Relaxed crystal structures

LiCuIn2Se4 (I-4), relaxed in r2SCAN:
{"group": "I-4", "cell": {"a": 5.871, "c": 11.763}, "sites": [["Li", "2a", 0, 0, 0], ["Cu", "2c", 0, 0.5, 0.25], ["In", "2b", 0, 0, 0.5], ["In", "2d", 0, 0.5, 0.75], ["Se", "8g", 0.2309, 0.2578, 0.1284]]}

NaAgIn2Se4 (I-4), relaxed in r2SCAN:
{"group": "I-4", "cell": {"a": 6.367, "c": 11.558}, "sites": [["Na", "2a", 0, 0, 0], ["Ag", "2c", 0, 0.5, 0.25], ["In", "2b", 0, 0, 0.5], ["In", "2d", 0, 0.5, 0.75], ["Se", "8g", 0.23, 0.2409, 0.6296]]}

LiCuIn2Te4 (I-4), relaxed in r2SCAN:
{"group": "I-4", "cell": {"a": 6.325, "c": 12.667}, "sites": [["Li", "2a", 0, 0, 0], ["Cu", "2c", 0, 0.5, 0.25], ["In", "2b", 0, 0, 0.5], ["In", "2d", 0, 0.5, 0.75], ["Te", "8g", 0.2289, 0.26, 0.1293]]}

Ag2InAlTe4 (I-4), relaxed in r2SCAN:
{"group": "I-4", "cell": {"a": 6.447, "c": 12.462}, "sites": [["Ag", "2a", 0, 0, 0], ["Ag", "2c", 0, 0.5, 0.25], ["In", "2b", 0, 0, 0.5], ["Al", "2d", 0, 0.5, 0.75], ["Te", "8g", 0.2372, 0.2595, 0.8694]]}
